Relaxed structures from a DFT study of Ru on Ga's site in GaAs (F-43m)

They can include metastable forms, forms that only their symmetry keeps from distorting, and reference structures, such as a clean host or a free molecule. Many lattices were held, and may come from another functional. Learned potentials proposed many of the starting structures, and made any amorphous part.

A supercell with the defect (108 As, 107 Ga and 1 Ru atoms, charge +1), relaxed in r2SCAN:
216
Lattice="0 0 -17.0037 17.0042 0 0 0 -17.0043 0" pbc="T T T"
Ga 14.174 -14.175 -16.977
Ga 11.343 -11.343 -17
Ga 5.663 -5.663 -16.999
Ga 2.832 -2.832 -16.98
Ru 0.01 -0.01 -16.994
As 1.37 -15.628 -15.633
As 7.087 -15.587 -15.587
As 12.743 -15.585 -15.586
As 4.241 -12.762 -15.585
As 9.918 -12.752 -15.587
As 15.585 -12.743 -15.586
As 1.417 -9.917 -15.587
As 7.081 -9.922 -15.587
As 12.752 -9.918 -15.587
As 4.251 -7.086 -15.587
As 9.922 -7.081 -15.587
As 15.587 -7.087 -15.587
As 1.418 -4.259 -15.585
As 7.086 -4.251 -15.587
As 12.762 -4.241 -15.585
As 4.259 -1.418 -15.585
As 9.917 -1.417 -15.587
As 15.628 -1.37 -15.634
Ga 14.169 -16.975 -14.17
Ga 5.669 -14.174 -14.172
Ga 11.328 -14.162 -14.163
Ga 16.975 -14.169 -14.17
Ga 2.831 -11.335 -14.172
Ga 8.501 -11.336 -14.17
Ga 14.162 -11.328 -14.163
Ga 0 -8.502 -14.169
Ga 5.669 -8.503 -14.169
Ga 11.335 -8.501 -14.17
Ga 2.841 -5.675 -14.163
Ga 8.503 -5.669 -14.169
Ga 14.174 -5.669 -14.172
Ga 0.024 -2.832 -14.172
Ga 5.675 -2.841 -14.163
Ga 11.335 -2.831 -14.173
Ga 2.832 -0.024 -14.172
Ga 8.502 0 -14.168
As 4.241 -15.586 -12.762
As 9.918 -15.587 -12.752
As 1.419 -12.762 -12.762
As 7.083 -12.754 -12.754
As 12.751 -12.751 -12.751
As 4.25 -9.921 -12.754
As 9.918 -9.918 -12.753
As 15.587 -9.918 -12.752
As 1.417 -7.086 -12.753
As 7.086 -7.086 -12.753
As 12.754 -7.083 -12.754
As 4.253 -4.253 -12.751
As 9.921 -4.25 -12.754
As 15.586 -4.241 -12.762
As 7.086 -1.417 -12.753
As 12.762 -1.419 -12.763
As 15.586 -15.586 -12.743
As 1.418 -1.418 -12.745
Ga 11.342 -16.998 -11.341
Ga 2.831 -14.174 -11.335
Ga 8.5 -14.17 -11.334
Ga 14.163 -14.163 -11.328
Ga 5.668 -11.336 -11.336
Ga 11.334 -11.334 -11.333
Ga 16.998 -11.342 -11.34
Ga 2.835 -8.503 -11.335
Ga 8.502 -8.502 -11.335
Ga 14.17 -8.5 -11.334
Ga 0.004 -5.663 -11.341
Ga 5.671 -5.671 -11.333
Ga 11.336 -5.668 -11.336
Ga 2.841 -2.841 -11.33
Ga 8.503 -2.834 -11.335
Ga 14.174 -2.831 -11.335
Ga 0.001 -0.001 -11.328
Ga 5.663 -0.004 -11.341
As 1.417 -15.587 -9.917
As 7.082 -15.589 -9.922
As 12.753 -15.587 -9.918
As 4.25 -12.754 -9.921
As 9.918 -12.754 -9.918
As 15.587 -12.752 -9.918
As 1.417 -9.922 -9.922
As 7.085 -9.919 -9.919
As 12.754 -9.918 -9.918
As 4.251 -7.086 -9.918
As 9.919 -7.085 -9.919
As 15.589 -7.082 -9.922
As 1.417 -4.251 -9.918
As 7.086 -4.251 -9.918
As 12.754 -4.25 -9.921
As 4.251 -1.417 -9.918
As 9.922 -1.416 -9.923
As 15.587 -1.417 -9.917
Ga 8.503 -17.002 -8.501
Ga 0 -14.17 -8.502
Ga 5.67 -14.17 -8.504
Ga 11.335 -14.17 -8.499
Ga 2.834 -11.336 -8.503
Ga 8.502 -11.335 -8.502
Ga 14.17 -11.335 -8.499
Ga 5.669 -8.502 -8.502
Ga 11.335 -8.502 -8.502
Ga 17.002 -8.503 -8.501
Ga 2.835 -5.669 -8.501
Ga 8.502 -5.669 -8.502
Ga 14.17 -5.67 -8.504
Ga 0.001 -2.835 -8.502
Ga 5.669 -2.834 -8.501
Ga 11.336 -2.834 -8.503
Ga 2.835 -0.001 -8.502
Ga 14.17 0 -8.502
As 4.251 -15.587 -7.086
As 9.923 -15.589 -7.081
As 15.587 -15.587 -7.087
As 1.416 -12.753 -7.086
As 7.086 -12.754 -7.086
As 12.754 -12.754 -7.082
As 4.251 -9.918 -7.086
As 9.919 -9.919 -7.085
As 15.589 -9.923 -7.081
As 1.417 -7.081 -7.082
As 7.085 -7.085 -7.085
As 12.754 -7.086 -7.086
As 9.918 -4.251 -7.086
As 15.587 -4.251 -7.086
As 4.25 -4.25 -7.083
As 1.417 -1.417 -7.087
As 7.081 -1.417 -7.082
As 12.753 -1.416 -7.086
Ga 5.663 -16.998 -5.662
Ga 2.841 -14.162 -5.676
Ga 8.505 -14.17 -5.669
Ga 14.173 -14.173 -5.667
Ga 0.004 -11.343 -5.661
Ga 5.671 -11.334 -5.67
Ga 11.336 -11.337 -5.667
Ga 2.834 -8.501 -5.668
Ga 8.502 -8.502 -5.669
Ga 14.17 -8.505 -5.669
Ga 5.668 -5.668 -5.668
Ga 11.334 -5.671 -5.67
Ga 16.998 -5.663 -5.662
Ga 2.831 -2.831 -5.669
Ga 8.501 -2.834 -5.668
Ga 14.162 -2.841 -5.676
Ga 0 0 -5.676
Ga 11.343 -0.004 -5.661
As 1.418 -15.585 -4.261
As 7.086 -15.587 -4.252
As 4.252 -12.752 -4.253
As 1.416 -9.918 -4.252
As 7.086 -9.918 -4.25
As 9.918 -7.086 -4.251
As 15.587 -7.086 -4.252
As 12.751 -4.252 -4.253
As 9.918 -1.416 -4.252
As 15.585 -1.418 -4.261
As 12.765 -15.587 -4.239
As 9.921 -12.754 -4.25
As 15.587 -12.765 -4.239
As 12.754 -9.921 -4.25
As 4.25 -7.083 -4.25
As 1.419 -4.241 -4.242
As 7.083 -4.25 -4.25
As 4.241 -1.419 -4.242
Ga 2.834 -16.975 -2.835
Ga 0.026 -14.175 -2.83
Ga 5.676 -14.163 -2.841
Ga 11.337 -14.173 -2.831
Ga 2.841 -11.328 -2.842
Ga 8.505 -11.335 -2.834
Ga 14.173 -11.337 -2.831
Ga 0 -8.502 -2.834
Ga 5.67 -8.5 -2.834
Ga 11.335 -8.505 -2.834
Ga 2.832 -5.669 -2.83
Ga 8.5 -5.67 -2.834
Ga 14.163 -5.676 -2.841
Ga 5.669 -2.832 -2.83
Ga 11.328 -2.841 -2.842
Ga 16.975 -2.834 -2.835
Ga 8.502 0 -2.834
Ga 14.175 -0.027 -2.83
As 4.261 -15.586 -1.418
As 9.917 -15.587 -1.417
As 15.646 -15.646 -1.358
As 7.086 -12.753 -1.417
As 12.765 -12.765 -1.417
As 1.418 -12.743 -1.419
As 4.251 -9.918 -1.417
As 9.923 -9.923 -1.415
As 15.587 -9.917 -1.418
As 1.417 -7.087 -1.417
As 7.082 -7.082 -1.415
As 12.752 -7.086 -1.417
As 9.918 -4.251 -1.417
As 15.586 -4.261 -1.418
As 4.242 -4.242 -1.418
As 1.37 -1.37 -1.376
As 7.087 -1.417 -1.417
As 12.743 -1.418 -1.419
Ga 2.834 -14.169 -0.029
Ga 8.502 -14.17 0
Ga 0 -11.328 0
Ga 5.663 -11.342 -0.006
Ga 2.835 -8.502 0.001
Ga 8.503 -8.503 -0.002
Ga 14.17 -8.502 0
Ga 0.001 -5.676 0.001
Ga 11.342 -5.663 -0.006
Ga 8.502 -2.835 0.001
Ga 14.169 -2.834 -0.029
Ga 5.676 -0.001 0.001
Ga 11.328 0 0
